Relaxed surfaces of Sc2KN18W6Si6 (C2/m)

Miller indices refer to the conventional cell with roughly a = 5.1 Å, b = 8.8 Å, c = 17.7 Å, beta = 95.5°. A slab's termination, or an adsorbate's site, needn't be the most stable one. Unless it was free, the lattice is the bulk crystal's, which may come from another functional.

A (001) slab (2 K, 36 N, 4 Sc, 12 Si and 12 W atoms), relaxed in r2SCAN:
66
Lattice="5.0328 0 0 -0.0004 8.7173 0 0 0 34.165" pbc="T T F"
K 4.183 1.457 8.12
N 5.028 0.007 10.899
N 2.523 1.453 10.897
N 5.028 2.898 10.89
N 2.518 4.355 10.916
N 0 5.811 10.904
N 2.518 7.267 10.907
Si 0.842 1.454 11.43
Si 3.354 2.91 11.436
Si 0.837 4.361 11.414
Si 3.357 5.813 11.416
Si 0.84 7.26 11.413
Si 3.351 8.711 11.436
N 0.845 1.462 13.146
N 0.826 4.354 13.139
N 3.36 5.82 13.142
N 0.841 7.261 13.139
N 3.347 0.003 13.15
N 3.361 2.894 13.151
W 1.664 0 14.405
W 4.201 1.442 14.408
W 1.684 2.918 14.405
W 4.181 4.36 14.403
W 1.683 5.8 14.398
W 4.2 7.275 14.402
N 3.331 -0.001 15.675
N 0.851 1.474 15.676
N 3.367 2.886 15.676
N 0.815 4.36 15.671
N 3.366 5.832 15.671
N 0.85 7.242 15.67
Sc 2.517 1.454 17.084
Sc 0.001 2.907 17.084
Sc 5.032 5.811 17.081
Sc 2.515 7.264 17.081
N 1.702 0.001 18.49
N 4.182 1.475 18.495
N 1.666 2.885 18.494
N 4.218 4.358 18.494
N 1.665 5.831 18.489
N 4.181 7.243 18.489
W 3.368 0 19.76
W 0.832 1.443 19.763
W 3.35 2.917 19.768
W 0.852 4.358 19.762
W 3.349 5.799 19.76
W 0.831 7.276 19.757
N 4.191 1.457 21.026
N 1.673 2.897 21.023
N 4.206 4.363 21.026
N 1.671 5.823 21.014
N 4.187 7.256 21.019
N 1.686 8.714 21.015
Si 1.682 0.006 22.729
Si 1.675 2.904 22.749
Si 1.679 5.807 22.729
Si 4.19 7.263 22.735
Si 4.193 1.457 22.752
Si 4.195 4.356 22.752
N 2.515 4.362 23.249
N 2.515 1.45 23.258
N 0 2.906 23.261
N 0.005 5.819 23.275
N 2.509 7.264 23.268
N 0.004 8.71 23.266
K 0.85 7.26 26.045

A (11-2) slab (5 K, 90 N, 10 Sc, 30 Si and 30 W atoms), relaxed in r2SCAN:
165
Lattice="5.0328 0 0 -0.728 18.6477 0 0 0 37.1126" pbc="T T F"
N 4.307 15.706 7.605
Si 2.853 16.323 7.99
N 2.501 17.939 8.145
K 1.698 9.32 8.299
W 1.83 0.442 8.865
N 4.293 4.847 8.854
N 1.817 15.286 8.942
Si 0.136 15.755 9.02
N 3.24 1.685 9.239
W 0.582 6.007 9.484
Sc 4.89 3.039 9.58
N 0.135 17.401 9.668
N 4.364 7.375 9.776
W 3.544 18.609 10.048
N 1.608 4.288 10.231
N 4.346 14.788 10.304
Si 4.157 9.035 10.453
Si 2.672 15.258 10.452
N 0.836 1.128 10.554
W 3.25 5.52 10.598
N 2.512 9.315 10.824
N 2.654 16.904 11.02
Sc 2.435 2.474 11.05
N 1.642 6.63 11.206
N 4.121 3.797 11.49
W 0.954 18.063 11.477
N 1.816 14.267 11.639
K 1.012 11.402 11.717
Si 1.674 8.284 11.812
Si 0.141 14.781 11.801
N 3.351 0.605 11.903
W 0.8 4.932 12.053
N 0.018 8.751 12.089
N 0.138 16.381 12.42
N 4.138 6.106 12.473
W 3.489 17.559 12.814
N 1.663 3.223 12.947
N 4.339 13.755 12.977
Si 4.171 7.731 13.133
Si 2.664 14.254 13.158
N 0.863 0.073 13.312
W 3.332 4.408 13.377
N 2.505 8.157 13.398
Sc 2.524 1.397 13.747
N 2.655 15.865 13.748
N 1.657 5.56 13.873
W 0.974 17.028 14.214
N 4.163 2.681 14.308
N 1.813 13.243 14.318
Si 1.654 7.181 14.5
Si 0.136 13.729 14.511
N 2.652 18.22 14.625
W 0.805 3.874 14.744
N -0.022 7.618 14.706
Sc 0.002 0.871 15.135
N 0.122 15.337 15.117
N 4.157 5.025 15.219
N 1.653 2.169 15.633
W 3.47 16.507 15.559
N 4.33 12.724 15.674
Si 4.168 6.63 15.828
Si 2.654 13.195 15.854
N 0.101 17.691 16.017
W 3.328 3.334 16.116
N 2.497 7.122 16.072
N 2.648 14.806 16.476
N 1.649 4.509 16.564
W 0.971 15.985 16.912
N 4.202 1.634 17.014
N 1.813 12.203 17.029
Si 1.649 6.102 17.189
Si 0.136 12.683 17.203
N -0.03 6.601 17.4
N 2.648 17.158 17.395
W 0.834 2.817 17.471
N 0.132 14.289 17.826
N 4.182 3.981 17.918
Sc 4.305 18.47 17.865
W 3.488 15.46 18.289
N 1.656 1.11 18.399
N 4.322 11.68 18.375
Si 4.176 5.568 18.546
K 3.411 8.882 18.556
Si 2.646 12.196 18.567
N 2.5 6.083 18.737
N 0.133 16.653 18.713
W 3.334 2.304 18.824
N 2.64 13.783 19.195
Sc 1.789 17.942 19.248
N 1.657 3.474 19.286
W 0.955 14.946 19.642
N 4.174 0.606 19.718
N 1.819 11.162 19.713
Si 1.653 5.081 19.909
Si 0.14 11.661 19.924
N -0.024 5.56 20.084
N 2.619 16.13 20.098
W 0.818 1.778 20.201
N 0.14 13.255 20.549
N 4.174 2.958 20.636
N 4.325 10.642 21.041
W 3.494 14.429 20.997
N 1.688 0.073 21.096
Si 4.168 4.568 21.259
Si 2.654 11.133 21.284
N 2.491 5.04 21.439
N 0.136 15.595 21.48
W 3.352 1.256 21.553
N 2.665 12.738 21.894
N 1.667 2.426 21.995
Sc 1.787 16.893 21.977
N 1.811 10.145 22.406
W 0.984 13.889 22.369
N 3.442 18.191 22.487
Si 1.653 4.035 22.601
Si 0.135 10.582 22.613
N -0.024 4.521 22.794
N 2.658 15.083 22.804
W 0.815 0.736 22.898
N 0.132 12.204 23.239
N 4.167 1.898 23.365
Sc 4.298 16.366 23.365
N 4.317 9.606 23.715
W 3.49 13.355 23.736
N 0.926 17.69 23.8
Si 4.158 3.51 23.955
Si 2.651 10.033 23.979
N 2.483 4.009 24.135
N 0.126 14.54 24.166
W 3.333 0.205 24.298
N 2.683 11.657 24.64
N 1.651 1.383 24.692
N 1.771 9.013 25.024
W 0.989 12.831 25.059
N 3.471 17.159 25.21
Si 1.648 2.983 25.312
Si 0.115 9.48 25.3
K 0.777 6.362 25.396
N -0.027 3.497 25.474
N 2.7 13.967 25.622
W 0.107 18.349 25.635
N 0.147 11.133 25.907
N 4.168 0.859 26.092
Sc 4.387 15.29 26.062
N 4.309 8.449 26.288
W 3.571 12.244 26.515
N 0.953 16.635 26.558
Si 4.149 2.506 26.66
Si 2.665 8.728 26.66
N 2.475 2.976 26.809
N 0.181 13.476 26.882
W 2.549 17.802 27.064
N 2.458 10.388 27.336
N 1.654 0.363 27.445
Sc 1.931 14.725 27.533
W 1.207 11.756 27.629
N 3.582 16.079 27.874
Si 1.653 2.009 28.093
N -0.028 2.477 28.171
W -0.041 17.322 28.247
N 2.528 12.917 28.259
K 0.091 8.444 28.814
N 3.593 18.472 28.967
Si 3.968 1.441 29.123
N 2.515 2.058 29.508
